Relaxed point defects in CaHgSe2 (Pnnm)

Each is one defect in a periodic cell, named by the atoms that it adds and removes. Nearby atoms may have rearranged, and its site needn't be the most stable one. Unless it was free, the lattice is the bulk crystal's, which may come from another functional.

Ca in place of one Se atom (Ca13Hg12Se23, charge +1, atomic moments summing to 0.6 μB), relaxed in r2SCAN:
48
Lattice="6.825 -7.5001 0 -6.825 -7.5001 0 0 0 -13.1123" pbc="T T T"
Se -1.725 -9.904 -13.109
Se -2.124 -2.384 -13.108
Se -5.341 -8.784 -11.107
Se -1.654 -6.099 -11.126
Ca -3.364 -11.141 -11.013
Se 5.373 -5.946 -10.906
Ca 3.428 -11.188 -10.799
Se 1.434 -8.98 -10.85
Hg 3.368 -7.416 -10.816
Hg -3.468 -7.463 -9.814
Ca -0.04 -14.936 -8.75
Hg -0.014 -11.12 -8.789
Ca -0.043 -7.4 -8.769
Se 1.978 -5.178 -8.812
Hg 0.013 -3.675 -8.792
Se 1.953 -12.657 -8.684
Se -2.062 -9.699 -8.679
Se -1.983 -2.202 -8.732
Se -5.448 -8.941 -6.563
Se 1.368 -8.9 -6.561
Hg 3.364 -7.419 -6.557
Se -1.45 -5.915 -6.573
Ca 3.335 -3.747 -6.552
Ca 3.402 -11.14 -6.545
Hg -3.432 -7.451 -6.545
Se 5.373 -5.957 -6.545
Se 1.955 -12.664 -4.407
Se -2.058 -9.685 -4.443
Ca -0.054 -7.404 -4.35
Se -1.984 -2.197 -4.367
Ca -0.03 -14.945 -4.342
Hg -0.053 -11.17 -4.35
Se 1.973 -5.173 -4.297
Hg -0.002 -3.686 -4.308
Hg -3.456 -7.439 -3.347
Ca 3.422 -11.184 -2.303
Se 1.432 -8.971 -2.276
Hg 3.359 -7.4 -2.289
Se 5.369 -5.934 -2.2
Ca -3.366 -11.122 -2.104
Se -5.334 -8.755 -1.984
Se -1.651 -6.078 -1.959
Hg 0.772 -11.77 -0.002
Ca -3.408 -7.638 -0.011
Ca 0.16 -7.641 -0.006
Ca 6.419 -7.546 -0.003
Se 1.976 -5.213 -0.001
Hg -0.079 -3.822 -0.017

Ca in place of one Se atom (Ca13Hg12Se23, charge +3, atomic moments summing to 0.5 μB), loosely relaxed in r2SCAN:
48
Lattice="6.825 -7.5001 0 -6.825 -7.5001 0 0 0 -13.1123" pbc="T T T"
Hg -0.101 -11.789 -13.1
Se -1.905 -9.789 -13.103
Ca 6.351 -7.65 -13.111
Hg -0.06 -3.802 -13.108
Se -5.342 -8.729 -11.081
Se -1.65 -6.046 -11.102
Ca 3.338 -3.674 -10.957
Se 1.403 -8.993 -10.893
Hg 3.33 -7.406 -10.901
Se 5.365 -5.924 -10.925
Ca 3.468 -11.107 -10.706
Hg -3.124 -7.845 -10.041
Se 2.006 -12.673 -8.755
Hg 0.089 -11.107 -8.81
Se 1.952 -5.185 -8.826
Hg 0.003 -3.647 -8.798
Ca 0.008 -14.886 -8.719
Se 4.878 -9.62 -8.699
Ca 0.028 -7.406 -8.719
Se -2.022 -9.777 -8.571
Se -1.428 -13.383 -6.557
Ca 3.425 -11.155 -6.56
Se -5.383 -8.902 -6.554
Se 1.433 -8.909 -6.558
Hg -3.415 -7.387 -6.558
Hg 3.445 -7.43 -6.556
Se -1.415 -5.91 -6.558
Ca 3.253 -3.814 -6.552
Se -2.025 -9.78 -4.528
Ca 0.005 -14.882 -4.391
Se 2.008 -12.67 -4.365
Se 4.878 -9.618 -4.42
Ca 0.027 -7.406 -4.395
Hg 0.095 -11.099 -4.306
Se 1.952 -5.184 -4.278
Hg 0 -3.651 -4.312
Hg -3.138 -7.822 -3.087
Ca 3.47 -11.106 -2.411
Se 1.403 -8.993 -2.22
Hg 3.333 -7.407 -2.216
Se 5.365 -5.922 -2.179
Ca -3.479 -11.166 -2.148
Se -5.342 -8.724 -2.034
Se -1.647 -6.045 -2.016
Ca 0.132 -7.585 0
Ca -3.524 -7.397 -0.004
Se 1.969 -5.218 -0.001
Se -2.161 -2.46 0

Hg in place of one Se atom (Ca12Hg13Se23, charge +2), relaxed in r2SCAN:
48
Lattice="6.825 -7.5001 0 -6.825 -7.5001 0 0 0 -13.1123" pbc="T T T"
Hg -1.06 -12.045 -13.103
Se -2.119 -2.53 -13.11
Ca -0.217 -0.41 -13.103
Hg 1.966 -12.834 -13.036
Hg -3.379 -7.537 -10.953
Hg 3.308 -7.413 -11.038
Se -1.423 -6.013 -10.969
Ca -3.476 -11.155 -10.875
Se 1.45 -9.043 -10.938
Se -5.427 -8.949 -10.909
Se 5.437 -6.064 -10.914
Ca -3.232 -3.604 -10.631
Se 2.013 -12.685 -8.775
Se -1.969 -9.71 -8.755
Se 2.055 -5.254 -8.753
Hg 0.042 -11.166 -8.742
Ca 0.044 -7.48 -8.74
Hg 0.087 -3.734 -8.684
Ca -6.683 -7.473 -8.64
Se -1.845 -2.166 -8.622
Ca -3.327 -11.243 -6.56
Se -5.268 -8.976 -6.551
Se 1.481 -8.964 -6.567
Hg -3.274 -7.492 -6.555
Hg 3.456 -7.45 -6.56
Se -1.343 -5.939 -6.567
Ca -3.373 -3.718 -6.559
Se -1.36 -13.476 -6.549
Ca -6.686 -7.483 -4.458
Se -1.855 -2.17 -4.473
Se 2.023 -12.696 -4.353
Hg 0.053 -11.175 -4.391
Se -1.954 -9.715 -4.374
Ca 0.055 -7.481 -4.394
Se 2.056 -5.243 -4.367
Hg 0.072 -3.745 -4.42
Ca -3.247 -3.62 -2.466
Ca -3.464 -11.146 -2.247
Se 1.458 -9.039 -2.195
Se -5.413 -8.931 -2.183
Hg -3.388 -7.491 -2.151
Se 5.447 -6.057 -2.187
Se -1.409 -6.003 -2.166
Hg 3.335 -7.432 -2.088
Se -2.035 -9.727 -0.002
Ca 0.05 -7.622 -0.01
Se 2.052 -5.286 -0.005
Hg -0.086 -3.997 0.001

Hg in place of one Se atom (Ca12Hg13Se23, charge -2), relaxed in r2SCAN:
48
Lattice="6.825 -7.5001 0 -6.825 -7.5001 0 0 0 -13.1123" pbc="T T T"
Se -2.125 -9.555 -13.062
Se 2.061 -5.282 -13.09
Ca -0.012 -7.529 -13.038
Ca -0.181 -0.363 -12.975
Hg -0.077 -3.957 -12.939
Hg -0.005 -11.202 -12.244
Hg -4.033 -6.986 -11.828
Ca -3.405 -11.187 -10.911
Se 5.457 -6.059 -10.898
Se -1.397 -5.907 -10.881
Ca 3.346 -11.265 -10.837
Se 1.43 -8.949 -10.825
Se 1.241 -1.79 -10.832
Hg 3.357 -7.378 -10.508
Hg -0.034 -3.858 -9.449
Hg 0.004 -11.3 -8.788
Se -1.962 -9.77 -8.699
Ca -0.027 -7.435 -8.748
Se -4.843 -5.327 -8.724
Se -2.041 -2.284 -8.738
Ca 0.013 -0.144 -8.745
Se 2.051 -5.282 -8.644
Ca -3.381 -3.759 -6.68
Hg 3.405 -7.473 -6.642
Ca -3.351 -11.27 -6.545
Se -5.329 -9.007 -6.508
Se 1.427 -8.989 -6.546
Hg -3.33 -7.534 -6.509
Se -1.377 -6.002 -6.51
Se 5.453 -6.049 -6.544
Se -1.831 -2.215 -4.586
Se 2.047 -12.714 -4.506
Hg 0.061 -11.222 -4.386
Hg 0.156 -3.712 -4.404
Se -1.942 -9.763 -4.321
Ca -6.734 -7.457 -4.34
Ca 0.061 -7.502 -4.337
Se 2.104 -5.248 -4.296
Ca -3.17 -3.664 -2.536
Se -5.443 -9.011 -2.174
Se 1.522 -8.995 -2.174
Se -1.375 -6.043 -2.198
Se -1.315 -13.516 -2.06
Hg 3.446 -7.422 -2.117
Ca -3.332 -11.172 -2.042
Hg -3.426 -7.494 -1.846
Hg 1.736 -12.621 -0.798
Se -2.136 -2.504 -0.064

Hg in place of one Se atom (Ca12Hg13Se23, charge +1, atomic moments summing to 0.6 μB), relaxed in r2SCAN:
48
Lattice="6.825 -7.5001 0 -6.825 -7.5001 0 0 0 -13.1123" pbc="T T T"
Hg -0.098 -11.443 -13.095
Se -2.056 -9.696 -13.11
Ca 6.538 -7.744 -13.107
Ca -3.428 -11.231 -10.938
Se -5.44 -8.964 -10.945
Se 1.431 -9.044 -10.93
Hg -3.366 -7.574 -10.931
Hg 3.368 -7.478 -10.909
Se -1.424 -6.009 -10.915
Se 5.4 -6.022 -10.948
Ca -3.298 -3.645 -10.684
Se 1.985 -12.714 -8.773
Hg -0.006 -11.216 -8.757
Se -2 -9.734 -8.747
Ca -6.785 -7.46 -8.72
Ca 0.02 -7.501 -8.733
Se 2.024 -5.251 -8.747
Hg 0.062 -3.732 -8.702
Se -1.906 -2.209 -8.641
Ca -3.388 -11.238 -6.556
Se -5.358 -8.961 -6.556
Se 1.461 -8.98 -6.559
Hg -3.353 -7.5 -6.557
Hg 3.433 -7.46 -6.558
Se -1.391 -5.983 -6.558
Se 5.429 -5.973 -6.553
Ca -3.408 -3.757 -6.557
Se -1.904 -2.208 -4.474
Hg 0.002 -11.214 -4.357
Se -1.994 -9.733 -4.366
Ca -6.783 -7.459 -4.39
Ca 0.024 -7.499 -4.386
Se 2.027 -5.247 -4.365
Hg 0.064 -3.731 -4.41
Se 1.99 -12.717 -4.337
Ca -3.295 -3.643 -2.429
Ca -3.421 -11.228 -2.172
Se -5.441 -8.964 -2.161
Se 1.439 -9.038 -2.188
Hg -3.375 -7.563 -2.184
Hg 3.381 -7.478 -2.204
Se -1.425 -6.008 -2.203
Se 5.41 -6.017 -2.156
Ca 0.013 -7.569 -0.004
Hg -4.542 -5.592 -0.001
Se 2.005 -5.281 -0.002
Hg -0.051 -3.891 -0.003
Se -2.123 -2.483 0.001

Hg in place of one Se atom (Ca12Hg13Se23, charge -1, atomic moments summing to 0.6 μB), relaxed in r2SCAN:
48
Lattice="6.825 -7.5001 0 -6.825 -7.5001 0 0 0 -13.1123" pbc="T T T"
Se -2.1 -9.579 -13.106
Ca -0.01 -7.494 -13.07
Se 2.028 -5.26 -13.098
Ca -0.201 -0.355 -13.029
Hg -0.118 -3.964 -12.874
Hg 0.104 -11.151 -12.563
Hg -3.639 -7.429 -11.759
Ca -3.399 -11.188 -10.95
Se 5.47 -6.009 -10.961
Se -1.443 -5.935 -10.892
Ca 3.403 -11.208 -10.762
Se 1.438 -8.936 -10.845
Se 1.278 -1.687 -10.848
Hg 3.373 -7.359 -10.738
Hg 0.009 -3.778 -9.085
Hg -0.016 -11.246 -8.762
Ca 0.025 -0.042 -8.76
Se 1.965 -12.758 -8.738
Se -1.994 -9.739 -8.743
Ca -0.04 -7.448 -8.748
Se 2.043 -5.267 -8.732
Se -1.997 -2.254 -8.694
Ca -3.393 -11.243 -6.57
Se 1.427 -8.982 -6.559
Hg 3.408 -7.478 -6.603
Se 5.42 -6.012 -6.562
Ca -3.409 -3.765 -6.605
Se -5.372 -8.981 -6.54
Hg -3.356 -7.53 -6.538
Se -1.405 -5.995 -6.531
Se -1.901 -2.22 -4.508
Se 1.999 -12.719 -4.398
Hg 0.015 -11.223 -4.373
Se -1.978 -9.752 -4.355
Ca -6.789 -7.46 -4.353
Ca 0.034 -7.498 -4.358
Hg 0.104 -3.703 -4.377
Se 2.059 -5.239 -4.342
Ca -3.261 -3.671 -2.444
Se 1.482 -8.991 -2.171
Se -1.385 -6.021 -2.23
Se 1.375 -1.52 -2.206
Ca -3.381 -11.201 -2.112
Hg 3.425 -7.438 -2.138
Se 5.472 -6.015 -2.07
Hg -3.424 -7.508 -2.024
Hg -4.776 -5.428 -0.33
Se -2.157 -2.488 -0.014

One interstitial Hg atom (Ca24Hg25Se48, charge +2), relaxed in r2SCAN:
97
Lattice="0 15.0001 0 0 7.5001 -13.1123 -13.6501 7.5001 0" pbc="T T T"
Ca -0.011 15.008 -13.109
Hg -0.051 18.723 -13.111
Se -4.804 24.778 -13.097
Hg -6.769 11.288 -13.025
Se -1.384 8.992 -10.927
Ca -3.421 11.284 -10.929
Se -5.418 13.545 -10.927
Se -12.176 13.598 -10.929
Hg -9.626 14.386 -10.929
Hg -3.431 15.042 -10.93
Hg -11.995 16.276 -10.925
Se -8.241 16.511 -10.927
Se -1.42 16.504 -10.933
Ca -3.442 18.734 -10.931
Ca -10.072 18.906 -10.926
Se -12.226 20.974 -10.927
Se -5.388 21.032 -10.928
Hg -10.245 22.48 -10.925
Hg -3.359 22.46 -10.93
Se -8.248 23.963 -10.928
Ca -10.234 26.114 -10.927
Se -4.803 9.778 -8.761
Hg -6.769 11.288 -8.833
Ca -0.015 15.015 -8.754
Hg -0.071 11.356 -8.676
Se -8.806 12.731 -8.743
Se -2.058 12.81 -8.747
Ca -6.788 15.066 -8.721
Se -4.798 17.27 -8.721
Hg -0.052 18.727 -8.748
Hg -6.77 18.774 -8.725
Se -2.04 20.219 -8.748
Se -8.763 20.263 -8.707
Ca -6.787 22.532 -8.726
Se -11.687 24.77 -8.742
Ca -0.154 7.413 -8.555
Se -11.744 17.323 -8.581
Se -8.245 9.029 -6.576
Se -5.406 13.548 -6.558
Hg -3.408 15.029 -6.561
Se -8.256 16.523 -6.556
Se -1.411 16.515 -6.572
Se -12.201 21.016 -6.588
Hg -10.23 22.535 -6.592
Hg -3.45 7.523 -6.508
Se -1.461 9.014 -6.501
Ca -10.271 11.229 -6.543
Ca -3.442 11.29 -6.548
Se -12.211 13.512 -6.522
Hg -10.223 15.007 -6.515
Ca -3.413 18.764 -6.526
Ca -10.121 18.852 -6.451
Se -5.421 21.017 -6.541
Se -8.787 12.787 -4.456
Hg 0 3.769 -4.364
Se -1.983 5.266 -4.365
Ca -6.815 7.545 -4.371
Se -4.832 9.779 -4.385
Hg -6.806 11.285 -4.418
Hg 0.001 11.27 -4.384
Se -1.983 12.766 -4.386
Ca -6.814 15.045 -4.368
Se -11.657 17.282 -4.417
Se -4.832 17.279 -4.363
Ca -13.645 22.512 -4.418
Se -11.657 9.781 -4.332
Ca -13.644 15.011 -4.332
Hg -6.804 18.787 -4.327
Se -8.787 20.288 -4.289
Ca -10.122 11.349 -2.297
Ca -3.442 3.79 -2.203
Se -5.406 6.048 -2.186
Hg -10.223 7.505 -2.234
Hg -3.405 7.526 -2.187
Se -8.257 9.021 -2.185
Se -1.41 9.013 -2.178
Ca -3.409 11.264 -2.224
Se -12.198 13.514 -2.164
Se -5.417 13.517 -2.201
Hg -10.229 15.034 -2.161
Hg -3.446 15.022 -2.235
Se -8.244 16.529 -2.167
Se -1.456 16.515 -2.243
Ca -10.272 18.73 -2.203
Se -12.21 21.011 -2.229
Se -11.739 9.821 -0.158
Ca -0.143 14.909 -0.188
Hg -0.076 3.84 -0.075
Se -8.807 5.232 -0.001
Se -2.055 5.305 -0.003
Ca -6.788 7.566 -0.02
Se -4.8 9.771 -0.028
Hg -6.774 11.273 -0.022
Se -2.036 12.719 -0.002
Se -8.767 12.762 -0.037
Ca -6.788 15.03 -0.016
Se -11.685 17.269 -0.003

Se in place of one Ca atom (Ca23Hg24Se49, charge +2), relaxed in r2SCAN:
96
Lattice="0 15.0001 0 0 7.5001 -13.1123 -13.6501 7.5001 0" pbc="T T T"
Se -1.337 8.849 -11.119
Se -12.312 13.66 -11.122
Ca -3.452 11.281 -10.954
Hg -10.227 15.039 -10.995
Hg -3.421 22.468 -11
Ca -10.195 26.22 -10.962
Se -5.392 13.534 -10.932
Hg -3.407 15.032 -10.938
Se -8.235 16.503 -10.935
Se -1.41 16.516 -10.938
Ca -3.411 18.759 -10.867
Se -12.228 20.974 -10.932
Se -5.411 21 -10.935
Hg -10.239 22.47 -10.925
Se -8.254 23.965 -10.928
Ca -10.214 18.754 -10.828
Se -4.817 9.759 -8.771
Hg -6.817 11.253 -8.808
Se -8.82 12.744 -8.785
Se -1.974 12.713 -8.778
Se -11.671 24.791 -8.787
Ca -13.647 15.002 -8.704
Ca -6.819 15.002 -8.733
Se -11.655 17.238 -8.723
Se -4.821 17.262 -8.732
Hg -13.622 18.753 -8.731
Hg -6.809 18.752 -8.721
Hg -0.024 18.75 -8.747
Se -8.8 20.24 -8.71
Se -1.989 20.269 -8.738
Ca -13.646 22.499 -8.747
Ca -6.813 22.506 -8.729
Se -8.235 9.001 -6.564
Se -1.424 8.989 -6.571
Ca -10.223 11.244 -6.591
Ca -3.411 11.259 -6.573
Se -12.21 13.515 -6.578
Se -5.398 13.505 -6.566
Hg -10.214 15 -6.552
Hg -3.42 15.007 -6.569
Hg -10.214 22.501 -6.559
Hg -3.42 7.505 -6.545
Se -8.236 16.501 -6.549
Se -1.424 16.492 -6.541
Ca -10.224 18.745 -6.522
Ca -3.412 18.76 -6.538
Se -12.21 21.018 -6.535
Se -5.399 21.005 -6.548
Ca -6.818 7.503 -4.381
Se -11.656 9.739 -4.39
Se -4.82 9.763 -4.38
Hg -13.623 11.255 -4.381
Hg -6.808 11.252 -4.391
Hg -0.025 11.252 -4.366
Se -8.799 12.739 -4.402
Se -1.989 12.771 -4.374
Ca -13.647 14.997 -4.366
Ca -6.812 15.007 -4.384
Ca -13.646 22.502 -4.409
Se -1.976 5.214 -4.333
Se -11.673 17.292 -4.327
Se -4.817 17.26 -4.34
Hg -6.817 18.753 -4.304
Se -8.82 20.245 -4.329
Ca -10.215 11.253 -2.284
Ca -3.452 3.782 -2.156
Se -5.392 6.034 -2.18
Hg -3.407 7.532 -2.174
Se -8.234 9.004 -2.179
Se -1.41 9.016 -2.175
Ca -3.41 11.26 -2.246
Se -12.229 13.474 -2.18
Se -5.409 13.501 -2.177
Hg -10.24 14.969 -2.188
Se -8.255 16.465 -2.186
Ca -10.195 18.721 -2.152
Hg -10.225 7.537 -2.12
Hg -3.42 14.969 -2.11
Se -1.336 16.35 -1.994
Se -12.311 21.161 -1.99
Hg -6.829 3.751 0
Hg -0.031 3.801 0.001
Se -8.805 5.262 -0.001
Se -2.017 5.27 0.001
Se -13.64 7.516 0
Ca -6.778 7.524 0
Se -11.874 9.578 0
Se -4.777 9.841 -0.001
Hg -6.832 11.246 -0.001
Se -8.889 12.651 0
Se -1.796 12.879 0
Ca -13.643 14.994 0
Ca -6.877 14.973 -0.001
Se -11.624 17.223 -0.001
Se -4.849 17.246 0.001
Hg -13.617 18.685 -0.001

One Hg vacancy (Ca24Hg23Se48, charge -2), relaxed in r2SCAN:
95
Lattice="0 15.0001 0 0 7.5001 -13.1123 -13.6501 7.5001 0" pbc="T T T"
Hg -3.241 14.728 -11.228
Hg -10.379 15.206 -11.226
Ca -3.369 11.254 -11.009
Ca -10.264 18.691 -11.007
Se -1.417 8.982 -10.921
Se -12.224 13.503 -10.932
Se -5.421 13.473 -10.919
Se -1.414 16.45 -10.94
Se -8.208 16.477 -10.913
Ca -3.405 18.681 -10.941
Se -12.214 20.969 -10.918
Se -5.382 20.99 -10.924
Hg -10.235 22.465 -10.893
Hg -3.389 22.478 -10.908
Se -8.252 23.965 -10.923
Ca -10.238 26.272 -10.935
Se -4.821 9.75 -8.766
Hg -6.815 11.235 -8.75
Se -1.99 12.718 -8.753
Ca -13.635 14.974 -8.765
Ca -6.813 14.978 -8.778
Ca -0.001 14.981 -8.772
Hg -13.648 18.729 -8.78
Se -8.806 20.209 -8.759
Hg -13.639 26.234 -8.765
Se -8.807 12.716 -8.737
Se -11.657 17.242 -8.745
Se -4.826 17.238 -8.731
Hg -6.821 18.715 -8.747
Se -1.99 20.204 -8.741
Ca -6.815 22.481 -8.75
Se -11.648 24.751 -8.743
Se -8.241 8.96 -6.554
Se -1.412 8.964 -6.557
Ca -3.417 11.22 -6.57
Se -12.224 13.493 -6.551
Se -5.394 13.496 -6.559
Hg -10.228 14.971 -6.567
Hg -3.411 14.989 -6.576
Se -8.241 16.46 -6.557
Se -1.412 16.464 -6.556
Ca -10.22 18.736 -6.567
Se -12.224 20.993 -6.561
Se -5.394 20.996 -6.552
Hg -3.41 7.489 -6.535
Ca -10.22 11.237 -6.545
Ca -3.415 18.721 -6.542
Hg -10.227 22.47 -6.545
Se -1.989 5.217 -4.358
Se -11.656 9.742 -4.367
Se -4.826 9.737 -4.381
Hg -6.821 11.216 -4.365
Se -8.806 12.71 -4.353
Se -1.99 12.703 -4.371
Ca -6.814 14.981 -4.36
Se -11.648 17.251 -4.369
Hg -6.813 18.736 -4.361
Se -8.807 20.216 -4.375
Ca -6.813 7.476 -4.332
Ca -0.001 7.481 -4.341
Hg -13.648 11.228 -4.332
Se -4.82 17.25 -4.345
Hg -13.639 18.734 -4.346
Ca -13.634 22.474 -4.348
Se -5.419 5.972 -2.192
Se -1.413 8.95 -2.172
Se -8.208 8.977 -2.198
Ca -3.405 11.18 -2.171
Se -12.214 13.468 -2.194
Se -5.382 13.489 -2.186
Hg -10.236 14.964 -2.219
Hg -3.389 14.976 -2.204
Se -8.253 16.464 -2.187
Se -1.417 16.48 -2.192
Ca -10.238 18.771 -2.177
Se -12.224 21.002 -2.181
Ca -3.369 3.752 -2.101
Ca -10.265 11.191 -2.104
Hg -3.236 7.224 -1.877
Hg -10.378 7.705 -1.886
Hg -6.77 3.805 -0.001
Se -8.813 5.232 0
Se -2.011 5.32 0
Ca -13.633 7.547 -0.001
Ca -6.819 7.47 0
Se -11.612 9.621 0
Se -4.821 9.727 0.001
Hg -6.863 11.149 0
Hg -0.005 11.208 -0.001
Se -8.799 12.72 0.001
Se -2 12.696 0
Ca -13.64 14.898 0
Ca -6.825 14.969 0.001
Se -11.64 17.246 0
Se -4.844 17.224 0.001
